Relaxed structures: P4/mmm BaNb7O9(001) on I4/mcm CuAl2(110)

6 cells of BaNb7O9(001) on 5 of CuAl2(110), with [010] along [1-13]; the film is strained by −0.2% and −3.5% in the plane and +1.3% along its normal. The learned potential PET-MAD placed the film on the substrate, for up to three pairs of terminations. DFT then relaxed up to 6 Å on each side of the interface, with the rest of the substrate held and the rest of the film rigid, and the same atoms of each slab alone.

The interface (60 Al, 6 Ba, 30 Cu, 42 Nb and 54 O atoms), relaxed in r2SCAN+rVV10:
192
Lattice="7.1868 4.2355 0 -9.5824 8.4711 0 0 0 38.4" pbc="T T F"
Al -0.008 0.748 7.165
Al -0.005 3.498 7.163
Al 4.786 3.497 7.163
Al -2.404 4.984 7.165
Al 2.387 4.984 7.165
Al -7.192 7.733 7.163
Al -2.401 7.733 7.163
Al 2.391 7.733 7.163
Al -4.8 9.219 7.165
Al -0.008 9.219 7.165
Al -2.4 2.121 8.414
Al 2.391 2.121 8.414
Al -4.796 6.357 8.414
Al -0.004 6.357 8.414
Al -2.4 10.592 8.414
Cu -3.598 4.24 9.302
Cu -1.201 4.241 9.3
Cu 1.194 4.24 9.302
Cu 3.59 4.241 9.3
Cu 5.985 4.24 9.302
Cu -8.388 8.476 9.3
Cu -5.993 8.476 9.302
Cu -3.597 8.476 9.3
Cu -1.202 8.476 9.302
Cu 1.195 8.476 9.3
Al -0.005 2.123 10.003
Al -7.192 6.359 10.003
Al -2.401 6.359 10.003
Al 2.39 6.359 10.003
Al -4.797 10.594 10.003
Al -2.398 3.469 11.396
Al 2.394 3.469 11.396
Al -4.794 5.017 11.398
Al -0.003 5.017 11.398
Al 4.788 5.017 11.398
Al -4.793 7.704 11.396
Al -0.002 7.704 11.396
Al -7.19 9.252 11.398
Al -2.399 9.252 11.398
Al -2.398 11.94 11.396
Al 0 2.118 12.723
Al -7.187 6.353 12.723
Al -2.396 6.353 12.723
Al 2.396 6.353 12.723
Al -4.791 10.589 12.723
Cu -3.583 4.213 13.506
Cu -1.189 4.231 13.504
Cu 1.2 4.241 13.539
Cu 3.596 4.229 13.542
Cu 5.988 4.238 13.511
Cu -8.389 8.479 13.543
Cu -5.993 8.468 13.538
Cu -3.603 8.478 13.504
Cu -1.211 8.497 13.506
Cu 1.197 8.472 13.533
Al -2.365 2.111 14.324
Al -4.762 6.35 14.3
Al -0.03 6.36 14.299
Al -2.428 10.6 14.325
Al 2.395 2.119 14.356
Al -2.387 4.989 15.617
Al -2.408 7.724 15.619
Al 2.397 7.732 15.622
Al -0.002 9.211 15.622
Al -0.024 0.749 15.694
Al -0.028 3.488 15.668
Al 4.814 3.492 15.692
Al 2.423 4.909 15.663
Al -7.216 7.802 15.662
Al -4.767 9.225 15.666
Al -2.267 2.11 17.12
Al -4.687 6.338 17.102
Al -0.106 6.375 17.102
Al -2.529 10.604 17.123
Al 2.389 2.119 17.257
Cu -3.574 4.252 17.727
Cu -1.221 8.459 17.727
Cu 1.18 4.219 17.762
Cu 5.987 4.24 17.837
Cu -1.223 4.322 17.766
Cu -3.575 8.397 17.767
Cu -5.976 8.494 17.76
Cu 3.632 4.135 17.902
Cu 1.197 8.472 17.852
Cu -8.427 8.573 17.913
Al 2.426 6.319 17.985
Al -7.218 6.389 17.979
Al -0.168 2.375 18.841
Al -2.401 6.361 18.815
Al -4.635 10.346 18.84
O -0.346 2.605 20.647
O -2.405 6.363 20.633
O -4.464 10.12 20.647
Ba -3.239 3.482 20.844
Ba 0.475 5.741 20.778
Ba -5.282 7.004 20.78
Ba -1.571 9.258 20.84
Ba 2.388 2.137 20.886
O 1.188 8.486 20.949
Ba 5.976 4.249 20.975
O 3.164 5.032 20.961
O -7.977 7.704 20.961
O 1.381 3.897 22.841
O -1.402 4.597 22.807
O -4.198 5.308 22.838
O -0.614 7.429 22.837
O -3.409 8.138 22.806
O -6.193 8.839 22.841
O 0.599 1.067 22.883
Nb -0.4 2.828 22.93
O 4.172 3.197 22.882
Nb 3.17 4.968 22.932
O 4.982 6.02 22.867
Nb -2.405 6.367 22.893
O 2.181 6.728 22.898
Nb -7.982 7.769 22.93
Nb 1.187 8.487 22.926
Nb -4.411 9.908 22.93
O 0.194 10.245 22.898
O -2.608 10.952 22.867
Nb 1.375 3.892 24.944
Nb -1.411 4.61 24.937
Nb -4.187 5.318 24.935
Nb -0.625 7.418 24.935
Nb -3.401 8.126 24.936
Nb -6.187 8.844 24.944
Nb 0.584 1.085 24.985
O 2.385 2.133 25.026
Nb 4.186 3.179 24.985
O -3.202 3.548 25.019
O 5.979 4.25 25.02
O 0.385 5.661 25.021
Nb 4.99 6.023 24.953
Nb 2.184 6.722 25.007
O -5.196 7.075 25.021
O -1.61 9.188 25.02
Nb 0.191 10.251 25.007
Nb -2.616 10.948 24.953
O 0.587 1.074 27.102
Nb -0.409 2.839 27.063
O 4.181 3.192 27.102
O 1.386 3.899 27.094
O -1.409 4.604 27.102
Nb 3.185 4.957 27.063
O -4.203 5.311 27.094
O 4.98 6.017 27.094
Nb -2.405 6.368 27.063
O 2.184 6.722 27.102
O -0.61 7.428 27.094
Nb -7.995 7.78 27.063
O -3.405 8.133 27.102
Nb 1.188 8.486 27.063
O -6.2 8.84 27.094
Nb -4.401 9.898 27.063
O 0.188 10.251 27.102
O -2.606 10.958 27.094
O 2.385 2.132 29.11
O -3.205 3.544 29.11
O 5.979 4.25 29.11
O 0.389 5.662 29.11
O -5.201 7.074 29.11
O -1.608 9.192 29.11
Nb 0.592 1.069 29.294
Nb 4.186 3.187 29.294
Nb 1.385 3.898 29.309
Nb -1.404 4.598 29.294
Nb -4.205 5.31 29.309
Nb 4.978 6.016 29.309
Nb 2.189 6.716 29.294
Nb -0.612 7.428 29.309
Nb -3.4 8.128 29.294
Nb -6.201 8.839 29.309
Nb 0.193 10.246 29.294
Nb -2.608 10.957 29.309
Nb -0.407 2.845 31.219
Nb 3.186 4.963 31.219
Nb -2.403 6.375 31.219
Nb -7.993 7.787 31.219
Nb 1.19 8.493 31.219
Nb -4.4 9.905 31.219
O 1.385 3.901 31.34
O -4.205 5.312 31.34
O 4.978 6.018 31.34
O -0.611 7.43 31.34
O -6.201 8.842 31.34
O -2.608 10.96 31.34
O 0.587 1.076 31.361
O 4.181 3.194 31.361
O -1.409 4.606 31.361
O 2.184 6.723 31.361
O -3.406 8.135 31.361
O 0.188 10.253 31.361

The strained slab of P4/mmm BaNb7O9(001) alone (6 Ba, 42 Nb and 54 O atoms), relaxed in r2SCAN+rVV10:
102
Lattice="7.1868 4.2355 0 -9.5824 8.4711 0 0 0 24" pbc="T T F"
O -0.417 2.842 6.733
O 3.178 4.959 6.733
O -2.412 6.371 6.733
O -8.002 7.783 6.733
O 1.181 8.49 6.733
O -4.41 9.901 6.733
Ba 2.382 2.139 6.837
Ba -3.208 3.551 6.837
Ba 5.975 4.257 6.837
Ba 0.385 5.668 6.837
Ba -5.205 7.08 6.837
Ba -1.611 9.198 6.837
O 0.583 1.079 8.745
O 4.177 3.196 8.745
O 1.382 3.902 8.732
O -1.413 4.608 8.745
O -4.208 5.314 8.732
O 4.975 6.02 8.732
O 2.181 6.726 8.745
O -0.615 7.432 8.732
O -3.409 8.138 8.745
O -6.205 8.844 8.732
O 0.184 10.256 8.745
O -2.611 10.962 8.732
Nb -0.415 2.843 8.813
Nb 3.179 4.961 8.813
Nb -2.411 6.373 8.813
Nb -8.001 7.785 8.813
Nb 1.183 8.49 8.813
Nb -4.407 9.902 8.813
Nb 1.383 3.901 10.844
Nb -4.207 5.313 10.844
Nb 4.976 6.019 10.844
Nb -0.614 7.43 10.844
Nb -6.203 8.843 10.844
Nb -2.609 10.96 10.844
Nb 0.585 1.077 10.873
O 2.381 2.137 10.921
Nb 4.178 3.195 10.873
O -3.209 3.549 10.92
O 5.974 4.255 10.92
Nb -1.412 4.606 10.873
O 0.384 5.667 10.92
Nb 2.182 6.724 10.873
O -5.206 7.078 10.92
Nb -3.407 8.134 10.873
O -1.612 9.196 10.922
Nb 0.186 10.253 10.873
O 0.582 1.079 12.996
Nb -0.414 2.843 12.957
O 4.176 3.196 12.996
O 1.381 3.903 12.988
O -1.414 4.608 12.996
Nb 3.18 4.961 12.957
O -4.208 5.315 12.988
O 4.975 6.021 12.988
Nb -2.41 6.373 12.957
O 2.179 6.726 12.996
O -0.615 7.433 12.988
Nb -8 7.785 12.957
O -3.41 8.138 12.996
Nb 1.184 8.491 12.957
O -6.205 8.845 12.988
Nb -4.406 9.902 12.957
O 0.183 10.256 12.996
O -2.611 10.962 12.988
O 2.38 2.137 15.005
O -3.21 3.549 15.005
O 5.974 4.255 15.005
O 0.384 5.666 15.005
O -5.206 7.078 15.005
O -1.613 9.196 15.005
Nb 0.587 1.073 15.188
Nb 4.181 3.191 15.188
Nb 1.38 3.902 15.203
Nb -1.409 4.603 15.188
Nb -4.21 5.314 15.203
Nb 4.973 6.02 15.203
Nb 2.185 6.721 15.188
Nb -0.616 7.432 15.203
Nb -3.405 8.133 15.188
Nb -6.206 8.844 15.203
Nb 0.188 10.25 15.188
Nb -2.613 10.961 15.203
Nb -0.412 2.85 17.113
Nb 3.181 4.968 17.113
Nb -2.408 6.379 17.113
Nb -7.998 7.791 17.113
Nb 1.185 8.497 17.113
Nb -4.405 9.909 17.113
O 1.38 3.905 17.234
O -4.21 5.317 17.234
O 4.973 6.023 17.234
O -0.616 7.435 17.234
O -6.206 8.846 17.234
O -2.613 10.964 17.234
O 0.582 1.081 17.255
O 4.176 3.198 17.255
O -1.414 4.61 17.255
O 2.179 6.728 17.255
O -3.41 8.14 17.255
O 0.183 10.258 17.255

The interface (60 Al, 6 Ba, 30 Cu, 42 Nb and 54 O atoms), relaxed in r2SCAN+rVV10:
192
Lattice="7.1868 4.2355 0 -9.5824 8.4711 0 0 0 38.4" pbc="T T F"
Al -0.008 0.748 7.377
Al -0.005 3.498 7.375
Al 4.786 3.497 7.375
Al -2.404 4.984 7.377
Al 2.387 4.984 7.377
Al -7.192 7.733 7.375
Al -2.401 7.733 7.375
Al 2.391 7.733 7.375
Al -4.8 9.219 7.377
Al -0.008 9.219 7.377
Al -2.4 2.121 8.626
Al 2.391 2.121 8.626
Al -4.796 6.357 8.626
Al -0.004 6.357 8.626
Al -2.4 10.592 8.626
Cu -3.598 4.24 9.513
Cu -1.201 4.241 9.511
Cu 1.194 4.24 9.513
Cu 3.59 4.241 9.511
Cu 5.985 4.24 9.513
Cu -8.388 8.476 9.511
Cu -5.993 8.476 9.513
Cu -3.597 8.476 9.511
Cu -1.202 8.476 9.513
Cu 1.195 8.476 9.511
Al -0.005 2.123 10.214
Al -7.192 6.359 10.214
Al -2.401 6.359 10.214
Al 2.39 6.359 10.214
Al -4.797 10.594 10.214
Al -2.398 3.469 11.607
Al 2.394 3.469 11.607
Al -4.794 5.017 11.609
Al -0.003 5.017 11.609
Al 4.788 5.017 11.609
Al -4.793 7.704 11.607
Al -0.002 7.704 11.607
Al -7.19 9.252 11.609
Al -2.399 9.252 11.609
Al -2.398 11.94 11.607
Al 0 2.118 12.934
Al -7.187 6.353 12.934
Al -2.396 6.353 12.934
Al 2.396 6.353 12.934
Al -4.791 10.589 12.934
Cu -3.594 4.237 13.733
Cu -1.204 4.248 13.742
Cu 3.59 4.231 13.735
Cu 5.988 4.221 13.732
Cu 1.191 4.253 13.739
Cu -8.385 8.472 13.739
Cu -5.99 8.488 13.732
Cu -3.591 8.478 13.735
Cu -1.193 8.456 13.739
Cu 1.203 8.46 13.742
Al 2.381 2.135 14.537
Al 4.785 6.348 14.499
Al -4.786 6.362 14.499
Al -2.382 10.574 14.537
Al 0 6.354 14.578
Al -0.021 0.78 15.832
Al -7.167 7.694 15.832
Al 0.018 3.498 15.858
Al 4.761 3.493 15.867
Al -2.402 5.021 15.864
Al 2.4 4.971 15.903
Al -2.401 7.737 15.903
Al 2.401 7.687 15.864
Al -4.762 9.216 15.867
Al -0.019 9.21 15.858
Al 2.343 2.154 17.343
Al 4.746 6.343 17.328
Al -4.747 6.365 17.328
Al -2.344 10.554 17.343
Al -0.001 6.354 17.403
Cu -3.594 4.236 17.941
Cu -1.194 4.17 17.897
Cu 5.979 4.271 17.947
Cu -5.98 8.437 17.947
Cu -8.385 8.472 17.855
Cu 1.193 8.537 17.897
Cu 1.189 4.256 18.102
Cu 3.566 4.29 18.095
Cu -3.568 8.418 18.095
Cu -1.191 8.453 18.101
Al -4.792 10.59 18.358
Al -0.012 2.075 18.728
Al -7.176 6.397 18.728
Al -2.377 6.214 18.802
Al 2.376 6.494 18.802
O 0.163 1.824 20.592
O -1.921 5.513 20.602
O -7.349 6.646 20.592
O 1.922 7.192 20.602
O -2.576 2.466 20.705
Nb 2.054 2.871 20.692
Nb -3.593 4.235 20.694
O 0.955 4.572 20.748
Nb 5.534 4.883 20.692
O -4.608 6.003 20.705
Nb 0 6.352 20.651
Nb -5.533 7.821 20.693
O -0.953 8.133 20.748
O -6.566 9.564 20.717
Nb -2.052 9.833 20.693
O -3.014 11.612 20.716
O 3.784 3.893 20.768
O -3.782 8.811 20.769
Nb 0.199 1.766 22.673
Nb -1.803 5.302 22.698
Nb -7.384 6.703 22.673
Nb 1.805 7.402 22.698
Nb -2.586 2.476 22.752
O -0.798 3.532 22.841
Nb 3.787 3.882 22.802
Nb 0.995 4.584 22.772
Nb -4.599 5.992 22.752
Nb -0.994 8.12 22.772
O -8.384 8.47 22.819
Nb -3.784 8.822 22.802
O 0.8 9.172 22.841
Nb -6.59 9.529 22.759
Nb -2.991 11.646 22.759
O 2.795 5.65 22.885
O -2.794 7.054 22.885
O -4.791 10.587 22.888
O 0.2 1.762 24.873
O -2.588 2.475 24.909
Nb 1.987 2.816 24.889
O 3.79 3.882 24.932
Nb -3.594 4.234 24.884
O 0.991 4.584 24.919
Nb 5.596 4.946 24.895
O -1.798 5.295 24.883
O -4.597 5.995 24.909
Nb 0 6.352 24.9
O -7.387 6.706 24.874
O 1.797 7.408 24.883
Nb -5.597 7.758 24.894
O -0.989 8.122 24.919
O -3.791 8.821 24.932
O -6.596 9.524 24.914
Nb -1.988 9.888 24.889
O -2.985 11.653 24.914
Nb 0.201 1.77 27.047
Nb -2.596 2.464 27.046
O -0.805 3.529 26.954
Nb 3.795 3.888 27.047
Nb 0.997 4.582 27.046
Nb -1.795 5.299 27.047
O 2.788 5.647 26.954
Nb -4.592 5.994 27.046
Nb -7.385 6.711 27.047
O -2.801 7.059 26.954
Nb 1.798 7.417 27.047
Nb -0.999 8.112 27.046
O -8.391 8.471 26.954
Nb -3.792 8.829 27.047
O 0.792 9.177 26.954
Nb -6.589 9.524 27.046
O -4.798 10.588 26.954
Nb -2.995 11.641 27.046
Nb 1.993 2.827 29.065
Nb -3.597 4.239 29.065
Nb 5.586 4.944 29.065
Nb -0.004 6.356 29.065
Nb -5.593 7.768 29.065
Nb -2 9.886 29.065
O 0.195 1.768 29.163
O -2.597 2.473 29.168
O 3.788 3.886 29.163
O 0.996 4.591 29.168
O -1.801 5.297 29.163
O -4.593 6.003 29.168
O -7.391 6.709 29.163
O 1.792 7.415 29.163
O -1 8.121 29.168
O -3.798 8.827 29.163
O -6.59 9.533 29.168
O -2.996 11.65 29.168
O 1.982 2.824 31.142
Ba -0.799 3.534 31.063
O -3.608 4.236 31.142
O 5.575 4.941 31.142
Ba 2.794 5.652 31.063
O -0.015 6.353 31.142
Ba -2.796 7.064 31.063
O -5.604 7.765 31.142
Ba -8.386 8.476 31.063
Ba 0.798 9.182 31.063
O -2.011 9.883 31.142
Ba -4.792 10.593 31.063

The strained slab of P4/mmm BaNb7O9(001) alone (6 Ba, 42 Nb and 54 O atoms), relaxed in r2SCAN+rVV10:
102
Lattice="7.1868 4.2355 0 -9.5824 8.4711 0 0 0 24" pbc="T T F"
O 0.205 1.753 6.791
O -2.59 2.459 6.796
O 3.798 3.871 6.791
O 1.004 4.577 6.796
O -1.792 5.283 6.791
O -4.586 5.988 6.796
O -7.382 6.695 6.791
O 1.802 7.401 6.791
O -0.993 8.106 6.796
O -3.788 8.813 6.791
O -6.582 9.518 6.796
O -2.989 11.636 6.796
Nb 2.002 2.812 6.896
Nb -3.587 4.223 6.896
Nb 5.596 4.929 6.896
Nb 0.006 6.341 6.896
Nb -5.584 7.753 6.896
Nb -1.99 9.871 6.896
Nb 0.205 1.753 8.818
Nb 3.799 3.87 8.818
Nb -1.791 5.282 8.818
Nb -7.381 6.694 8.818
Nb 1.802 7.4 8.818
Nb -3.787 8.812 8.818
Nb -2.59 2.459 8.86
Nb 1.003 4.577 8.86
Nb -4.586 5.989 8.86
Nb -0.993 8.106 8.86
Nb -6.583 9.518 8.86
Nb -2.989 11.636 8.86
O -0.793 3.517 8.992
O 2.8 5.635 8.992
O -2.79 7.047 8.992
O -8.379 8.459 8.992
O 0.804 9.165 8.992
O -4.786 10.577 8.992
O 0.204 1.753 11.016
O -2.591 2.459 11.018
Nb 2 2.812 11.03
O 3.797 3.87 11.016
Nb -3.59 4.224 11.03
O 1.002 4.577 11.018
Nb 5.594 4.93 11.03
O -1.793 5.282 11.016
O -4.588 5.989 11.018
Nb 0.004 6.341 11.03
O -7.382 6.694 11.016
O 1.801 7.4 11.016
Nb -5.586 7.753 11.03
O -0.994 8.107 11.018
O -3.789 8.812 11.016
O -6.584 9.518 11.018
Nb -1.992 9.871 11.03
O -2.991 11.636 11.018
O -0.801 3.518 13.063
O 2.793 5.636 13.063
O -2.797 7.048 13.063
O -8.387 8.46 13.063
O 0.797 9.166 13.063
O -4.793 10.578 13.063
Nb 0.206 1.759 13.156
Nb -2.591 2.454 13.155
Nb 3.799 3.877 13.156
Nb 1.002 4.572 13.155
Nb -1.791 5.289 13.156
Nb -4.588 5.983 13.155
Nb -7.38 6.701 13.156
Nb 1.803 7.406 13.156
Nb -0.994 8.101 13.155
Nb -3.787 8.818 13.156
Nb -6.584 9.513 13.155
Nb -2.991 11.631 13.155
Nb 1.997 2.816 15.174
Nb -3.592 4.228 15.174
Nb 5.591 4.934 15.174
Nb 0.001 6.346 15.174
Nb -5.589 7.758 15.174
Nb -1.995 9.875 15.174
O 0.2 1.757 15.272
O -2.592 2.463 15.277
O 3.793 3.875 15.272
O 1.001 4.581 15.277
O -1.797 5.287 15.272
O -4.589 5.992 15.277
O -7.386 6.699 15.272
O 1.797 7.405 15.272
O -0.995 8.11 15.277
O -3.793 8.816 15.272
O -6.585 9.522 15.277
O -2.992 11.64 15.277
Ba -0.795 3.524 17.172
Ba 2.799 5.641 17.172
Ba -2.791 7.053 17.172
Ba -8.381 8.465 17.172
Ba 0.802 9.171 17.172
Ba -4.788 10.583 17.172
O 1.986 2.813 17.251
O -3.603 4.225 17.251
O 5.58 4.931 17.251
O -0.01 6.343 17.251
O -5.6 7.755 17.251
O -2.006 9.872 17.251

The interface (60 Al, 6 Ba, 30 Cu, 42 Nb and 54 O atoms), relaxed in r2SCAN+rVV10:
192
Lattice="7.1868 4.2355 0 -9.5824 8.4711 0 0 0 38.4" pbc="T T F"
Al -0.003 2.121 7.416
Al -7.19 6.357 7.416
Al -2.399 6.357 7.416
Al 2.392 6.357 7.416
Al -4.795 10.592 7.416
Cu -3.593 4.236 7.851
Cu -1.198 4.237 7.855
Cu 1.199 4.236 7.851
Cu 3.593 4.237 7.855
Cu 5.99 4.236 7.851
Cu -8.385 8.473 7.855
Cu -5.988 8.471 7.851
Cu -3.594 8.473 7.855
Cu -1.197 8.471 7.851
Cu 1.197 8.473 7.855
Al -2.396 2.119 8.564
Al 2.395 2.119 8.564
Al -4.792 6.355 8.564
Al 0 6.355 8.564
Al -2.396 10.59 8.564
Al -0.001 0.754 9.957
Al -0.002 3.489 9.956
Al 4.79 3.489 9.956
Al -2.397 4.99 9.957
Al 2.395 4.99 9.957
Al -7.188 7.725 9.956
Al -2.397 7.725 9.956
Al 2.394 7.725 9.956
Al -4.792 9.226 9.957
Al -0.001 9.226 9.957
Al -2.395 2.118 11.29
Al 2.396 2.118 11.29
Al -4.791 6.354 11.29
Al 0 6.354 11.29
Al -2.395 10.589 11.29
Cu -3.593 4.236 12.043
Cu -1.198 4.236 12.043
Cu 1.198 4.236 12.043
Cu 3.593 4.236 12.043
Cu 5.989 4.236 12.043
Cu -8.385 8.471 12.043
Cu -5.989 8.471 12.043
Cu -3.593 8.471 12.043
Cu -1.198 8.471 12.043
Cu 1.198 8.471 12.043
Al 0 2.118 12.812
Al -7.187 6.353 12.812
Al -2.396 6.353 12.812
Al 2.396 6.353 12.812
Al -4.791 10.589 12.812
Al 2.368 3.432 14.147
Al 4.81 5.053 14.124
Al -2.397 3.499 14.185
Al -4.783 5.012 14.172
Al -0.004 5.022 14.178
Al -4.798 7.692 14.164
Al 0.006 7.744 14.236
Al -7.176 9.207 14.181
Al -2.389 9.259 14.182
Al -2.383 11.954 14.194
Al -4.809 10.577 15.543
Al 0.031 2.168 15.553
Al -7.204 6.41 15.577
Al -2.343 6.377 15.573
Al 2.331 6.407 15.593
Cu 3.599 4.247 16.16
Cu 6.015 4.325 16.233
Cu -3.596 8.438 16.223
Cu 1.183 4.242 16.29
Cu -3.578 4.301 16.266
Cu -6.005 8.474 16.319
Cu -1.201 4.272 16.351
Cu -8.388 8.544 16.422
Cu -1.182 8.515 16.389
Cu 1.183 8.592 16.417
Al -2.339 2.158 17.201
Al -2.439 10.644 17.167
Al 2.376 2.178 17.389
Al -0.026 6.262 17.527
Al -4.869 6.401 17.468
Al 4.784 3.446 18.168
Al 2.451 7.614 18.209
Al 2.521 4.995 18.31
Al -2.447 7.551 18.309
Al -4.615 9.27 18.34
Al 0.117 3.537 18.563
Al -7.162 8.145 18.633
Al -0.249 0.829 18.685
Al -2.451 4.827 18.725
Al -0.411 9.65 18.73
O -0.242 0.767 20.648
Nb 1.61 1.88 20.695
O 0.505 3.599 20.693
O -2.276 4.426 20.658
O -7.064 8.492 20.657
O -0.583 9.832 20.661
O 3.35 2.892 20.816
Nb 5.1 3.944 20.815
O -5.015 4.997 20.833
Nb -0.386 5.474 20.75
O 4.158 5.732 20.809
O 1.365 6.465 20.838
Nb -5.93 6.742 20.762
O -1.436 7.16 20.835
Nb 3.148 7.469 20.812
Nb -2.515 8.895 20.762
O -3.435 10.678 20.809
O -4.228 7.809 20.854
Nb -0.222 0.789 22.741
Nb 3.346 2.893 22.844
Nb 0.563 3.616 22.788
Nb -2.215 4.33 22.752
Nb -7.022 8.54 22.763
Nb -0.622 9.959 22.755
O -1.224 2.555 22.891
O 2.357 4.668 22.942
Nb -5.023 5.018 22.878
Nb 4.164 5.731 22.861
Nb 1.357 6.433 22.862
Nb -1.433 7.147 22.87
Nb -4.225 7.842 22.877
O -5.235 9.602 22.939
Nb -3.429 10.666 22.857
O -1.627 11.724 22.882
O -3.222 6.073 22.966
O 0.361 8.205 22.964
O -0.232 0.785 24.943
Nb 1.553 1.841 24.954
O 3.356 2.902 24.995
O 0.558 3.605 24.964
Nb 5.161 3.967 24.952
O -2.225 4.314 24.956
O -5.024 5.026 25.007
Nb -0.44 5.367 24.97
O 4.17 5.734 24.997
O 1.364 6.432 25.005
Nb -6.04 6.789 24.972
O -1.429 7.143 25.008
Nb 3.171 7.496 24.976
O -4.231 7.848 25.011
O -7.033 8.55 24.95
Nb -2.423 8.912 24.967
O -0.635 9.969 24.955
O -3.419 10.677 24.996
O -1.24 2.554 27.033
O 2.354 4.672 27.033
O -3.236 6.084 27.033
O 0.357 8.201 27.033
O -5.232 9.613 27.033
O -1.639 11.731 27.033
Nb -0.233 0.795 27.127
Nb 3.36 2.912 27.127
Nb 0.563 3.607 27.125
Nb -2.23 4.324 27.127
Nb -5.027 5.019 27.125
Nb 4.156 5.725 27.125
Nb 1.364 6.442 27.127
Nb -1.433 7.137 27.125
Nb -4.226 7.854 27.127
Nb -7.023 8.549 27.125
Nb -0.633 9.972 27.127
Nb -3.43 10.666 27.125
Nb 1.558 1.852 29.145
Nb 5.152 3.969 29.145
Nb -0.438 5.381 29.145
Nb -6.028 6.793 29.145
Nb 3.155 7.499 29.145
Nb -2.435 8.911 29.145
O -0.24 0.793 29.242
O 3.354 2.91 29.242
O 0.562 3.616 29.247
O -2.236 4.322 29.242
O -5.028 5.028 29.247
O 4.155 5.734 29.247
O 1.358 6.44 29.242
O -1.434 7.146 29.247
O -4.232 7.852 29.242
O -7.024 8.558 29.247
O -0.639 9.97 29.242
O -3.431 10.675 29.247
Ba -1.234 2.559 31.142
Ba 2.359 4.677 31.142
Ba -3.23 6.089 31.142
Ba 0.363 8.207 31.142
Ba -5.227 9.618 31.142
Ba -1.633 11.736 31.142
O 1.547 1.849 31.222
O 5.141 3.966 31.222
O -0.449 5.378 31.222
O -6.039 6.79 31.222
O 3.144 7.496 31.222
O -2.446 8.908 31.222
